Relaxed structures from a DFT study of these cases:
- N on O's site with added H near the interface of amorphous Al2O3 on bixbyite In2O3(001)
- N on O's site near the interface of amorphous Al2O3 on bixbyite In2O3(001)

They can include metastable forms and reference structures, such as a clean host or a free molecule. Learned potentials proposed many of the starting structures, and made any amorphous part.

A periodic cell (Al44In48NO137, charge +2, net moment 1 μB), relaxed in r2SCAN:
230
Lattice="10.1571 0 0 0 10.1571 0 0 0 26.5713" pbc="T T T"
O 1.582 1.089 0.004
O 6.485 3.942 0.235
O 1.992 4.535 0.281
O 3.891 9.449 0.292
In 2.671 7.777 0.808
In 0.037 4.994 0.868
In 0.191 9.784 1.029
In 7.906 2.655 1.108
In 7.559 7.719 1.079
In 5.295 0.548 1.195
In 2.71 2.763 1.237
In 5.257 5.359 1.18
O 9.321 1.209 2.076
O 1.06 6.434 2.06
O 6.298 9.081 2.09
O 3.952 6.786 2.199
O 8.81 4.135 2.415
O 9.042 8.618 2.436
O 1.714 9.106 2.361
O 3.702 1.295 2.527
O 4.187 4.062 2.522
O 6.733 6.303 2.463
O 6.538 1.698 2.616
O 1.462 3.534 2.768
In 2.529 5.321 3.078
In 7.829 0.075 3.282
In 9.956 2.651 3.632
In 0.46 7.736 3.604
In 5.497 7.765 3.571
In 5.01 2.547 3.773
In 2.657 0.065 3.908
In 7.832 5.223 3.94
O 4.002 8.669 4.724
O 8.701 1.246 4.837
O 1.267 1.549 4.763
O 6.399 3.748 4.816
O 9.156 6.767 4.786
O 6.773 9.206 4.827
O 1.843 6.2 4.853
O 6.422 6.537 5.123
O 4.025 1.302 5.23
O 9.171 3.995 5.213
O 1.239 9.008 5.175
In 0.047 0.38 6.169
In 7.752 2.656 6.198
In 0.149 5.517 6.199
In 2.688 7.718 6.191
In 7.804 7.812 6.17
In 5.214 9.933 6.199
In 2.437 2.375 6.265
O 4.012 3.87 6.269
In 5.611 5.176 6.365
O 6.29 1.357 7.163
O 1.236 3.949 7.186
O 9.167 9.066 7.193
O 4.146 6.396 7.253
O 8.711 6.32 7.529
O 3.628 9.174 7.519
O 1.532 1.066 7.616
O 9.053 1.695 7.617
N 3.87 3.389 7.577
O 6.845 4.09 7.611
O 1.328 6.764 7.599
O 6.405 8.725 7.6
In 7.725 0.137 8.426
In 2.622 5.257 8.466
In 0.436 2.634 8.796
In 5.609 2.672 8.831
In 4.868 7.805 8.796
In 9.948 7.75 8.776
In 2.661 0.115 9.132
In 7.803 5.248 9.158
O 6.423 6.819 9.845
O 4.002 1.728 9.903
O 9.113 3.645 9.896
O 1.326 8.711 9.889
O 8.724 9.19 9.932
O 6.793 1.264 9.954
O 1.697 4.092 9.958
O 3.621 6.374 9.967
O 6.374 4.061 10.318
O 9.214 6.421 10.34
O 4.083 9.148 10.325
O 1.254 1.339 10.363
In 7.793 2.709 11.324
In 0.149 4.866 11.341
In 5.254 5.608 11.313
In 2.675 7.81 11.334
In 7.728 7.794 11.315
In 0.115 9.979 11.33
In 5.176 0.531 11.361
In 2.676 2.67 11.362
O 4.127 4.037 12.168
O 6.282 9.137 12.236
O 9.183 1.371 12.383
O 1.235 6.427 12.351
O 6.41 1.821 12.63
O 6.812 6.362 12.619
O 8.759 4.125 12.668
O 4.036 6.877 12.692
O 9.1 8.758 12.659
O 1.687 9.197 12.664
O 3.622 1.314 12.841
O 1.361 3.647 12.757
In 7.673 0.144 13.445
In 2.73 5.277 13.407
In 0.417 7.738 13.837
In 4.928 2.768 13.863
In 9.989 2.745 13.959
In 5.504 7.76 13.961
In 7.888 5.329 14.19
In 2.545 0.094 14.297
O 3.864 4.303 14.83
O 8.933 6.998 14.909
O 6.978 8.976 14.881
O 4.155 9.088 15.008
O 1.074 1.456 15.111
O 6.731 3.599 15.078
O 8.687 1.151 15.199
O 5.814 1.28 15.175
O 2.123 6.329 15.24
O 6.11 6.17 15.272
O 9.373 4.193 15.382
O 1.109 8.951 15.441
Al 7.264 2.032 15.791
Al 8.005 8.105 15.95
Al 4.772 0.208 16.071
Al 10.145 0.211 16.117
O 3.348 1.227 16.297
Al 6.025 4.748 16.261
Al 3.103 4.986 16.305
O 1.647 3.934 16.459
Al 1.732 7.363 16.675
Al 1.916 2.146 16.775
Al 0.09 4.812 16.775
O 9.132 9.091 16.926
O 4.642 4.11 17.159
O 0.191 6.544 17.255
O 7.047 7.643 17.347
O 7.48 4.896 17.38
O 5.646 9.998 17.521
O 0.614 1.131 17.557
O 7.336 2.115 17.551
O 3.045 6.263 17.593
O 1.452 8.592 17.988
Al 9.856 8.142 18.341
Al 8.032 3.515 18.431
O 9.802 3.996 18.393
Al 7.473 6.328 18.391
O 2.426 2.831 18.538
Al 5.878 8.445 18.473
Al 4.151 3.241 18.605
Al 6.534 0.885 18.703
O 4.196 8.232 18.95
O 5.955 6.515 19.238
Al 0.735 0.732 19.294
Al 3.806 6.429 19.296
Al 2.589 8.779 19.296
O 5.009 1.842 19.383
O 8.783 6.977 19.429
Al 1.103 3.605 19.492
O 6.838 9.443 19.561
O 9.744 9.529 19.629
O 6.917 3.945 19.711
O 4.206 4.598 19.716
O 2.433 0.3 19.787
O 7.71 1.477 20.024
O 2.196 7.272 20.11
O 0.281 2.197 20.228
Al 5.904 5.297 20.601
Al 8.225 9.886 20.646
O 1.823 4.73 20.667
Al 3.937 1.032 20.767
Al 6.506 2.582 20.911
O 4.379 6.353 21.205
Al 8.498 6.841 21.233
Al 1.542 6.337 21.43
O 3.1 2.448 21.546
Al 3.632 4.246 21.513
O 5.554 1.229 21.73
Al 9.325 2.304 21.656
O 7.251 5.738 21.703
O 5.449 3.942 21.787
O 7.85 8.426 21.779
O 3.74 9.494 21.773
O 9.152 0.562 22.035
O 9.996 6.186 21.96
O 7.792 3 22.094
Al 3.994 7.735 22.206
O 0.232 3.398 22.623
O 2.353 7.298 22.745
Al 1.926 2.82 22.948
O 1.481 0.956 22.967
Al 6.902 4.25 23.062
O 2.851 4.463 23.128
Al 2.933 0.001 23.183
Al 6.903 8.344 23.312
Al 0 0.056 23.382
Al 9.948 4.991 23.366
Al 5.708 1.211 23.471
O 5.196 7.77 23.526
O 0.113 8.54 23.901
O 6.871 10.047 23.976
O 4.086 0.936 24.126
O 8.407 4.727 24.116
O 6.156 2.745 24.177
O 6.075 5.388 24.158
O 7.927 7.425 24.387
Al 1.74 7.644 24.448
O 0.877 5.825 24.533
O 2.506 9.297 24.612
O 1.736 3.01 24.739
O 9.491 1.004 24.787
Al 4.849 6.407 24.898
Al 2.434 4.777 25.057
Al 7.477 5.857 25.176
Al 9.435 7.794 25.343
Al 7.909 0.341 25.355
O 3.135 6.791 25.35
Al 0.471 2.166 25.592
Al 5.318 3.237 25.634
O 4.22 4.635 25.648
Al 3.208 0.45 25.72
O 6.058 6.743 26.276
O 0.861 8.052 26.277
O 8.595 9.135 26.292
O 6.94 1.164 26.507
O 4.215 1.99 26.453
O 9.589 3.188 26.517
O 8.782 6.346 26.462

A periodic cell (Al44In48NO137, charge +2, net moment 1 μB), relaxed in r2SCAN:
230
Lattice="10.1571 0 0 0 10.1571 0 0 0 26.5713" pbc="T T T"
O 6.559 3.976 0.146
O 1.984 4.534 0.215
O 3.877 9.401 0.319
In 0.09 4.964 0.926
In 2.668 7.698 0.872
In 0.21 9.77 1.021
In 7.901 2.642 1.098
In 5.288 5.358 1.148
In 7.57 7.704 1.083
In 5.289 0.512 1.202
In 2.725 2.788 1.167
O 9.318 1.183 2.077
O 1.18 6.365 2.131
O 6.299 9.049 2.112
O 4.213 3.998 2.289
O 3.986 6.744 2.289
O 8.825 4.108 2.417
O 9.048 8.601 2.434
O 1.713 9.095 2.383
O 3.672 1.285 2.521
O 6.762 6.277 2.467
O 6.511 1.667 2.598
O 1.465 3.552 2.707
In 7.823 0.064 3.285
In 2.662 5.211 3.273
In 9.989 2.631 3.595
In 0.46 7.713 3.574
In 5.497 7.72 3.592
In 4.931 2.579 3.718
In 2.642 0.113 3.912
In 7.881 5.217 3.926
O 6.565 3.586 4.667
O 8.749 1.213 4.836
O 1.314 1.639 4.789
O 9.132 6.775 4.791
O 3.983 8.67 4.752
O 6.768 9.161 4.839
O 1.78 6.299 4.898
O 3.733 4.082 5.035
O 1.187 9.089 5.147
O 9.255 3.988 5.215
O 6.348 6.445 5.166
O 4.053 1.302 5.294
In 5.487 4.778 6.008
In 2.564 2.68 6.117
In 2.554 7.837 6.14
In 0.123 0.457 6.198
In 7.833 2.617 6.175
In 0.152 5.536 6.198
In 7.761 7.768 6.18
In 5.215 9.921 6.186
O 6.292 1.357 7.159
O 9.157 9.098 7.172
O 1.291 4.021 7.262
O 1.743 1.272 7.542
O 6.886 4.041 7.485
O 8.745 6.346 7.541
O 3.623 9.012 7.543
O 9.121 1.674 7.635
O 4.632 5.792 7.623
O 1.34 6.846 7.615
O 6.38 8.717 7.618
N 4.162 4.547 8.084
In 7.709 0.159 8.411
In 2.331 5.377 8.734
In 0.444 2.663 8.8
In 5.612 2.761 8.777
In 9.899 7.818 8.785
In 4.888 7.857 8.888
In 2.657 0.173 9.094
In 7.754 5.262 9.084
O 3.973 1.844 9.814
O 6.768 1.316 9.927
O 9.068 3.674 9.862
O 6.41 6.847 9.887
O 1.302 8.776 9.878
O 8.685 9.232 9.943
O 3.553 6.538 10.003
O 1.563 4.101 10.11
O 1.246 1.36 10.343
O 6.361 4.115 10.292
O 9.177 6.448 10.327
O 4.061 9.26 10.328
In 5.178 0.61 11.333
In 7.771 2.74 11.296
In 5.232 5.638 11.324
In 7.714 7.816 11.339
In 0.084 10.023 11.328
In 2.641 2.689 11.391
In 0.051 4.909 11.409
In 2.652 7.913 11.38
O 4.091 4.077 12.153
O 6.259 9.183 12.222
O 9.154 1.404 12.375
O 1.201 6.474 12.359
O 6.388 1.875 12.617
O 6.785 6.388 12.641
O 8.698 4.136 12.688
O 4.011 6.913 12.701
O 9.083 8.792 12.665
O 1.652 9.264 12.677
O 3.61 1.345 12.826
O 1.326 3.673 12.806
In 7.64 0.174 13.445
In 2.695 5.308 13.411
In 4.912 2.796 13.871
In 0.389 7.77 13.854
In 9.96 2.756 13.98
In 5.484 7.774 13.973
In 7.854 5.346 14.219
In 2.533 0.127 14.316
O 3.835 4.315 14.819
O 8.909 7.016 14.913
O 6.963 8.988 14.879
O 4.138 9.104 15.005
O 1.054 1.47 15.122
O 6.705 3.61 15.09
O 8.669 1.166 15.194
O 5.805 1.283 15.159
O 2.111 6.342 15.246
O 6.076 6.175 15.288
O 9.346 4.208 15.391
O 1.097 8.971 15.445
Al 7.245 2.042 15.795
Al 7.988 8.125 15.958
Al 4.766 0.216 16.071
Al 10.133 0.22 16.125
O 3.339 1.24 16.282
Al 6.01 4.755 16.285
Al 3.088 4.984 16.306
O 1.628 3.939 16.459
Al 1.724 7.357 16.691
Al 1.904 2.154 16.785
Al 0.072 4.815 16.785
O 9.119 9.103 16.931
O 4.621 4.1 17.154
O 0.175 6.547 17.254
O 7.039 7.643 17.349
O 7.472 4.895 17.387
O 5.639 9.994 17.517
O 0.607 1.131 17.563
O 7.321 2.114 17.551
O 3.031 6.257 17.598
O 1.442 8.59 17.993
Al 9.844 8.145 18.347
Al 8.022 3.507 18.44
O 9.79 3.992 18.397
Al 7.469 6.33 18.396
O 2.416 2.829 18.533
Al 5.865 8.437 18.478
Al 4.143 3.233 18.609
Al 6.525 0.877 18.707
O 4.183 8.225 18.945
O 5.948 6.51 19.236
Al 0.728 0.724 19.301
Al 3.793 6.422 19.305
Al 2.579 8.771 19.306
O 4.997 1.829 19.378
O 8.778 6.976 19.428
Al 1.094 3.599 19.496
O 6.825 9.435 19.566
O 9.733 9.525 19.63
O 6.9 3.935 19.708
O 4.201 4.591 19.714
O 2.426 0.294 19.787
O 7.702 1.469 20.017
O 2.187 7.26 20.11
O 0.274 2.189 20.227
Al 5.899 5.291 20.603
O 1.822 4.723 20.66
Al 8.215 9.875 20.655
Al 3.936 1.016 20.772
Al 6.502 2.574 20.914
O 4.378 6.349 21.199
Al 8.501 6.829 21.235
Al 1.546 6.324 21.441
O 3.099 2.435 21.539
Al 3.629 4.23 21.509
O 5.557 1.213 21.726
Al 9.327 2.292 21.662
O 7.252 5.727 21.696
O 5.445 3.932 21.785
O 7.854 8.41 21.786
O 3.739 9.48 21.767
O 9.147 0.55 22.037
O 9.997 6.171 21.953
O 7.795 2.994 22.081
Al 4.002 7.724 22.213
O 0.235 3.388 22.613
O 2.359 7.292 22.747
Al 1.922 2.799 22.939
O 1.479 0.931 22.953
Al 6.908 4.23 23.065
O 2.839 4.457 23.111
Al 2.929 10.134 23.184
Al 6.92 8.304 23.332
Al 10.155 0.035 23.386
Al 9.948 4.979 23.365
Al 5.714 1.175 23.47
O 5.205 7.75 23.526
O 0.114 8.524 23.919
O 6.882 10.014 23.979
O 4.094 0.897 24.122
O 8.416 4.688 24.119
O 6.165 2.716 24.156
O 6.091 5.373 24.156
O 7.939 7.373 24.405
O 0.878 5.828 24.511
Al 1.748 7.623 24.462
O 2.508 9.273 24.613
O 1.739 2.986 24.721
O 9.493 0.991 24.786
Al 4.857 6.384 24.891
Al 2.44 4.768 25.028
Al 7.487 5.79 25.215
O 3.145 6.764 25.349
Al 7.918 0.316 25.36
Al 9.447 7.749 25.357
Al 0.476 2.152 25.591
Al 5.339 3.214 25.619
O 4.229 4.601 25.615
Al 3.218 0.404 25.729
O 6.057 6.739 26.275
O 0.874 8.015 26.302
O 8.607 9.11 26.293
O 4.241 1.95 26.438
O 6.941 1.143 26.502
O 9.611 3.163 26.542
O 8.8 6.31 26.491
O 1.592 1.068 26.562

A periodic cell (Al44In48NO137, charge +2, net moment 1 μB), relaxed in r2SCAN:
230
Lattice="10.1571 0 0 0 10.1571 0 0 0 26.5713" pbc="T T T"
O 6.693 4.108 0.066
O 2.129 4.538 0.165
O 3.908 9.354 0.315
In 2.646 7.711 0.939
In 0.187 4.952 0.978
In 7.961 2.702 1.15
In 0.221 9.786 1.05
In 2.754 2.762 1.179
In 5.304 5.394 1.162
In 7.626 7.713 1.156
In 5.279 0.504 1.27
O 9.332 1.217 2.072
O 1.218 6.399 2.112
O 6.34 9.077 2.124
O 4.255 3.982 2.224
O 4.004 6.747 2.298
O 1.729 9.119 2.395
O 3.679 1.296 2.537
O 8.83 4.144 2.471
O 6.769 6.286 2.482
O 9.093 8.631 2.462
O 6.537 1.717 2.589
O 1.421 3.61 2.611
In 7.853 0.102 3.322
In 2.687 5.212 3.295
In 0.5 7.728 3.64
In 5.526 7.733 3.63
In 10.017 2.674 3.658
In 4.956 2.634 3.75
In 2.678 0.107 3.965
In 7.829 5.219 4.013
O 4.018 8.683 4.737
O 8.765 1.269 4.847
O 1.364 1.674 4.793
O 6.474 3.676 4.8
O 9.127 6.792 4.791
O 6.804 9.177 4.837
O 3.693 4.111 4.926
O 1.752 6.321 4.859
O 6.355 6.446 5.192
O 1.261 9.088 5.194
O 4.118 1.297 5.251
O 9.229 4.014 5.263
In 0.152 0.474 6.208
In 2.675 2.636 6.176
In 7.779 2.68 6.213
In 5.255 4.952 6.157
In 0.169 5.572 6.216
In 2.683 7.755 6.2
In 7.776 7.774 6.198
In 5.245 9.937 6.199
O 6.346 1.353 7.18
O 1.322 4.03 7.194
O 4.109 6.392 7.194
O 9.192 9.104 7.171
O 8.724 6.325 7.539
O 3.648 9.176 7.53
O 1.704 1.259 7.561
O 9.115 1.732 7.626
O 6.684 4.126 7.551
O 1.327 6.817 7.632
O 6.422 8.737 7.611
N 3.897 3.603 7.802
In 7.768 0.151 8.405
In 2.639 5.319 8.51
In 0.497 2.701 8.771
In 5.647 2.661 8.828
In 4.877 7.809 8.767
In 9.945 7.784 8.777
In 2.67 0.158 9.091
In 7.756 5.263 9.105
O 6.418 6.839 9.845
O 4.015 1.778 9.881
O 9.104 3.676 9.851
O 1.333 8.764 9.882
O 8.731 9.219 9.936
O 6.816 1.273 9.954
O 1.679 4.149 9.998
O 3.638 6.445 9.982
O 1.271 1.374 10.343
O 6.38 4.075 10.314
O 9.187 6.446 10.327
O 4.091 9.203 10.31
In 7.811 2.733 11.307
In 0.129 4.908 11.328
In 5.258 5.634 11.306
In 7.732 7.811 11.305
In 2.686 7.866 11.331
In 0.124 10.015 11.316
In 5.189 0.551 11.357
In 2.668 2.71 11.358
O 4.128 4.067 12.163
O 6.287 9.155 12.235
O 1.234 6.465 12.34
O 9.194 1.398 12.379
O 6.42 1.844 12.622
O 6.809 6.385 12.619
O 8.76 4.148 12.661
O 4.033 6.909 12.694
O 9.102 8.789 12.652
O 1.684 9.232 12.666
O 3.623 1.341 12.825
O 1.361 3.68 12.769
In 7.68 0.162 13.438
In 2.727 5.309 13.398
In 4.931 2.793 13.848
In 0.408 7.763 13.825
In 9.992 2.768 13.953
In 5.504 7.783 13.953
In 7.883 5.348 14.184
In 2.544 0.117 14.294
O 3.872 4.337 14.825
O 8.928 7.017 14.905
O 6.972 9.001 14.882
O 4.149 9.108 15.004
O 1.067 1.467 15.111
O 6.723 3.617 15.068
O 8.68 1.166 15.198
O 5.801 1.303 15.176
O 2.107 6.337 15.242
O 6.113 6.196 15.274
O 9.36 4.204 15.381
O 1.103 8.96 15.445
Al 7.256 2.05 15.785
Al 7.989 8.115 15.948
Al 4.766 0.224 16.07
Al 10.132 0.219 16.113
Al 6.002 4.762 16.243
O 3.341 1.241 16.304
Al 3.088 5.001 16.297
O 1.637 3.942 16.459
Al 1.711 7.378 16.667
Al 1.903 2.152 16.771
Al 0.078 4.821 16.771
O 9.118 9.099 16.927
O 4.628 4.122 17.155
O 0.172 6.551 17.257
O 7.456 4.903 17.373
O 7.034 7.657 17.353
O 7.321 2.124 17.549
O 5.631 10.006 17.526
O 0.599 1.137 17.555
O 3.027 6.274 17.592
O 1.431 8.594 17.994
Al 9.835 8.14 18.34
Al 8.011 3.528 18.425
O 9.783 3.999 18.388
Al 7.449 6.331 18.386
O 2.41 2.832 18.537
Al 5.86 8.452 18.479
Al 4.135 3.245 18.592
Al 6.528 0.889 18.701
O 4.178 8.236 18.962
O 5.938 6.521 19.245
Al 0.719 0.731 19.288
Al 3.784 6.431 19.291
Al 2.566 8.775 19.302
O 5.003 1.856 19.385
O 8.756 6.965 19.436
Al 1.079 3.601 19.481
O 6.822 9.447 19.573
O 9.728 9.529 19.63
O 6.905 3.965 19.715
O 4.185 4.599 19.711
O 2.418 0.3 19.78
O 7.702 1.483 20.023
O 2.177 7.265 20.122
O 0.264 2.193 20.229
Al 5.876 5.303 20.606
Al 8.217 9.883 20.648
O 1.798 4.721 20.659
Al 3.916 1.023 20.759
Al 6.481 2.584 20.897
O 4.363 6.353 21.205
Al 8.469 6.818 21.236
Al 1.512 6.32 21.441
O 3.077 2.433 21.541
Al 3.599 4.232 21.49
Al 9.287 2.304 21.644
O 5.542 1.212 21.715
O 5.415 3.937 21.784
O 7.188 5.759 21.758
O 7.872 8.417 21.79
O 3.712 9.493 21.763
O 9.124 0.565 22.047
O 9.958 6.156 21.962
O 7.765 3.023 22.072
Al 3.962 7.742 22.178
O 0.19 3.387 22.631
O 2.327 7.299 22.744
Al 1.888 2.798 22.924
O 1.462 0.925 22.975
Al 6.836 4.227 23.073
O 2.815 4.462 23.09
Al 2.915 10.134 23.192
Al 6.969 8.332 23.333
Al 10.125 0.049 23.4
Al 5.708 1.165 23.449
Al 9.88 4.974 23.384
O 5.222 7.828 23.482
O 0.064 8.534 23.941
O 6.897 10.032 23.997
O 4.103 0.872 24.133
O 6.178 2.706 24.128
O 8.318 4.705 24.13
O 5.914 5.34 24.253
O 0.853 5.808 24.507
O 7.867 7.329 24.452
Al 1.716 7.602 24.472
O 2.526 9.234 24.612
O 1.747 2.986 24.704
O 9.487 1.022 24.806
Al 2.467 4.769 24.945
Al 4.908 6.673 24.866
O 3.18 6.677 25.275
Al 7.903 0.383 25.386
Al 7.43 5.7 25.357
Al 9.396 7.753 25.38
Al 0.505 2.157 25.595
O 4.295 4.401 25.603
Al 3.239 0.365 25.737
Al 5.52 3.026 25.715
O 6.026 6.801 26.303
O 0.876 8 26.286
O 8.575 9.156 26.314
O 6.884 1.337 26.429
O 4.275 1.888 26.471
O 8.799 6.315 26.532
O 1.617 1.056 26.551
O 9.675 3.206 26.556

A periodic cell (Al44In48NO137, charge +3), relaxed in r2SCAN:
230
Lattice="10.1571 0 0 0 10.1571 0 0 0 26.5713" pbc="T T T"
O 6.64 4.07 0.072
O 2.074 4.525 0.185
O 3.903 9.391 0.321
In 2.666 7.71 0.902
In 0.148 4.958 0.978
In 0.221 9.77 1.039
In 7.931 2.682 1.118
In 7.608 7.708 1.124
In 5.298 0.525 1.236
In 2.748 2.752 1.185
In 5.298 5.378 1.168
O 9.335 1.205 2.069
O 1.212 6.383 2.116
O 6.329 9.072 2.113
O 4.231 3.99 2.267
O 3.997 6.744 2.296
O 1.729 9.103 2.392
O 3.685 1.288 2.543
O 8.82 4.122 2.455
O 6.769 6.284 2.474
O 9.08 8.615 2.457
O 6.529 1.717 2.609
O 1.429 3.591 2.629
In 7.843 0.092 3.284
In 2.677 5.197 3.29
In 10.019 2.647 3.624
In 0.495 7.715 3.615
In 5.514 7.739 3.592
In 4.941 2.613 3.757
In 2.665 0.09 3.951
In 7.842 5.22 3.978
O 4.012 8.657 4.747
O 8.755 1.251 4.833
O 1.353 1.651 4.795
O 6.476 3.685 4.776
O 9.133 6.777 4.795
O 6.801 9.187 4.831
O 1.751 6.283 4.865
O 3.686 4.069 5.012
O 9.242 4.003 5.244
O 6.355 6.472 5.168
O 1.25 9.053 5.194
O 4.097 1.276 5.276
In 7.797 2.675 6.15
In 5.276 4.976 6.093
In 0.11 0.442 6.163
In 2.651 2.6 6.21
In 0.168 5.552 6.212
In 2.673 7.703 6.18
In 7.775 7.777 6.164
In 5.234 9.915 6.167
O 6.348 1.358 7.148
O 1.314 4.015 7.233
O 4.09 6.282 7.241
O 9.163 9.101 7.178
O 1.586 1.209 7.543
O 6.715 4.185 7.494
O 8.718 6.338 7.538
O 3.622 9.119 7.519
O 1.321 6.8 7.646
O 6.395 8.731 7.601
O 9.045 1.734 7.651
N 3.695 3.202 8.227
In 7.729 0.131 8.4
In 2.618 5.283 8.541
In 5.841 2.723 8.726
In 4.858 7.798 8.746
In 0.44 2.7 8.767
In 9.917 7.777 8.758
In 2.541 0.071 8.992
In 7.748 5.295 9.097
O 3.647 2.259 9.229
O 9.049 3.662 9.864
O 6.392 6.855 9.857
O 1.285 8.742 9.897
O 8.7 9.242 9.949
O 6.631 1.239 9.967
O 1.599 4.174 10.04
O 3.61 6.502 9.985
O 1.323 1.369 10.337
O 6.36 4.08 10.294
O 9.16 6.455 10.331
O 4.033 9.382 10.279
In 7.777 2.741 11.332
In 5.234 5.648 11.306
In 7.731 7.798 11.325
In 2.67 7.898 11.347
In 0.112 10.02 11.327
In 2.573 2.758 11.407
In 0.078 4.932 11.362
In 5.205 0.488 11.473
O 4.099 4.062 12.127
O 1.216 6.487 12.346
O 6.294 9.11 12.28
O 9.179 1.401 12.363
O 6.418 1.832 12.646
O 6.793 6.362 12.625
O 3.621 1.36 12.741
O 8.724 4.143 12.677
O 4.023 6.923 12.689
O 9.104 8.785 12.66
O 1.68 9.258 12.668
O 1.316 3.71 12.811
In 2.703 5.336 13.41
In 7.704 0.138 13.476
In 4.923 2.804 13.864
In 0.406 7.761 13.858
In 9.963 2.771 13.987
In 5.499 7.757 13.99
In 7.864 5.346 14.211
In 2.526 0.121 14.317
O 3.825 4.311 14.803
O 8.91 7.02 14.906
O 6.965 8.99 14.909
O 4.149 9.117 14.973
O 1.052 1.472 15.109
O 6.707 3.61 15.08
O 8.67 1.169 15.198
O 5.788 1.294 15.166
O 2.112 6.351 15.246
O 6.081 6.167 15.288
O 9.34 4.211 15.395
O 1.094 8.975 15.445
Al 7.238 2.041 15.795
Al 7.995 8.115 15.975
Al 4.765 0.21 16.072
Al 10.135 0.214 16.133
O 3.326 1.227 16.267
Al 6.021 4.751 16.29
Al 3.086 4.978 16.304
O 1.623 3.936 16.452
Al 1.717 7.345 16.706
Al 1.903 2.153 16.785
Al 0.065 4.808 16.794
O 9.121 9.1 16.942
O 4.619 4.097 17.143
O 0.164 6.541 17.259
O 7.472 4.887 17.394
O 7.041 7.632 17.362
O 5.627 9.984 17.524
O 0.607 1.131 17.563
O 7.31 2.113 17.551
O 3.017 6.245 17.602
O 1.437 8.582 18.001
O 9.788 3.982 18.401
Al 7.471 6.319 18.41
Al 9.84 8.141 18.363
O 2.416 2.83 18.53
Al 8.019 3.496 18.452
Al 5.863 8.425 18.494
Al 4.142 3.236 18.607
Al 6.52 0.872 18.707
O 4.174 8.212 18.953
Al 0.725 0.723 19.304
Al 3.767 6.417 19.314
O 5.958 6.518 19.259
Al 2.573 8.768 19.316
O 5 1.838 19.384
O 8.776 6.966 19.448
Al 1.091 3.594 19.499
O 6.822 9.436 19.575
O 9.731 9.525 19.639
O 6.904 3.951 19.721
O 4.197 4.594 19.712
O 2.425 0.294 19.785
O 7.702 1.477 20.012
O 2.174 7.257 20.124
O 0.273 2.186 20.235
Al 5.886 5.295 20.614
O 1.816 4.72 20.663
Al 8.212 9.874 20.662
Al 3.93 1.014 20.774
Al 6.49 2.572 20.909
O 4.365 6.345 21.211
Al 8.485 6.821 21.253
O 3.089 2.432 21.541
Al 3.615 4.228 21.504
Al 1.527 6.317 21.456
O 5.553 1.206 21.727
Al 9.311 2.291 21.663
O 7.22 5.732 21.744
O 5.429 3.929 21.788
O 7.854 8.407 21.802
O 3.726 9.48 21.771
O 9.13 0.552 22.05
O 9.975 6.155 21.97
O 7.78 2.997 22.079
Al 3.981 7.728 22.21
O 0.211 3.385 22.628
O 2.342 7.293 22.758
Al 1.903 2.791 22.93
O 1.466 0.925 22.958
Al 6.875 4.215 23.069
O 2.825 4.46 23.102
Al 2.919 10.134 23.191
Al 10.139 0.036 23.401
Al 9.907 4.969 23.385
Al 6.944 8.307 23.354
Al 5.715 1.164 23.469
O 5.209 7.774 23.523
O 0.081 8.52 23.934
O 6.89 10.015 24.003
O 4.098 0.885 24.129
O 6.163 2.714 24.147
O 8.359 4.679 24.136
O 6.004 5.352 24.197
O 7.9 7.321 24.44
O 0.862 5.808 24.517
Al 1.725 7.623 24.479
O 2.506 9.265 24.619
O 1.747 2.981 24.71
O 9.497 1.002 24.809
Al 4.87 6.528 24.894
Al 2.445 4.765 24.971
Al 7.454 5.714 25.321
O 3.148 6.744 25.332
Al 7.919 0.337 25.387
Al 9.418 7.733 25.374
Al 0.499 2.152 25.599
Al 5.393 3.17 25.648
O 4.243 4.549 25.612
Al 3.235 0.388 25.734
O 6.038 6.765 26.295
O 0.874 8.005 26.297
O 8.596 9.116 26.307
O 6.941 1.22 26.497
O 4.274 1.94 26.452
O 8.804 6.298 26.528
O 1.617 1.068 26.566
O 9.662 3.2 26.554
